Relaxed structures: Pnma Sr2Si(100) on 4H SiC(10-10)

2 cells of Sr2Si(100) on 3 of SiC(10-10), with [001] along [1-210]; the film is strained by −1.7% and −3.5% in the plane and +2.2% along its normal. The learned potential PET-MAD placed the film on the substrate, for up to three pairs of terminations. DFT then relaxed up to 6 Å on each side of the interface, with the rest of the substrate held and the rest of the film rigid, and the same atoms of each slab alone.

The strained slab of Pnma Sr2Si(100) alone (24 Si and 48 Sr atoms), relaxed in r2SCAN+rVV10:
72
Lattice="9.2219 0 0 0 10.0628 0 0 0 38.4" pbc="T T F"
Sr 4.791 1.601 7.324
Sr 4.791 6.633 7.324
Sr 8.643 1.598 7.678
Sr 8.643 6.63 7.678
Si 6.636 4.115 8.529
Si 6.636 9.146 8.529
Si 2.092 1.601 9.094
Si 2.092 6.633 9.094
Sr 3.655 4.117 9.72
Sr 3.654 9.148 9.72
Sr 0.031 4.115 10.601
Sr 0.031 9.146 10.601
Sr 6.049 1.598 11.102
Sr 6.049 6.629 11.102
Sr 2.305 1.603 12.214
Sr 2.305 6.634 12.214
Si 3.986 4.121 12.934
Si 3.986 9.153 12.934
Si 8.6 1.604 13.066
Si 8.6 6.636 13.066
Sr 6.945 4.111 13.822
Sr 6.945 9.143 13.822
Sr 1.422 4.114 14.893
Sr 1.422 9.145 14.893
Sr 4.683 1.587 15.239
Sr 4.683 6.619 15.239
Sr 8.384 1.591 16.309
Sr 8.384 6.622 16.309
Si 6.735 4.094 17.067
Si 6.735 9.126 17.067
Si 2.122 1.584 17.201
Si 2.122 6.615 17.201
Sr 3.775 4.11 17.955
Sr 3.775 9.142 17.955
Sr 0.075 4.104 19.024
Sr 0.075 9.135 19.024
Sr 6.034 1.597 19.372
Sr 6.034 6.628 19.372
Sr 2.335 1.595 20.442
Sr 2.335 6.627 20.442
Si 3.986 4.121 21.201
Si 3.986 9.153 21.201
Si 8.6 1.604 21.333
Si 8.6 6.636 21.333
Sr 6.945 4.111 22.089
Sr 6.945 9.143 22.089
Sr 1.422 4.114 23.16
Sr 1.422 9.145 23.16
Sr 4.683 1.587 23.507
Sr 4.683 6.619 23.507
Sr 8.384 1.591 24.576
Sr 8.384 6.622 24.576
Si 6.735 4.094 25.335
Si 6.735 9.126 25.335
Si 2.122 1.584 25.469
Si 2.122 6.615 25.469
Sr 3.786 4.099 26.163
Sr 3.786 9.13 26.163
Sr 0.066 4.101 27.324
Sr 0.066 9.132 27.324
Sr 6.077 1.582 27.757
Sr 6.077 6.613 27.757
Sr 2.465 1.587 28.686
Sr 2.465 6.618 28.686
Si 4.025 4.102 29.305
Si 4.025 9.134 29.305
Si 8.695 1.585 29.873
Si 8.695 6.616 29.873
Sr 6.689 4.101 30.691
Sr 6.689 9.133 30.691
Sr 1.315 4.099 31.096
Sr 1.315 9.13 31.096
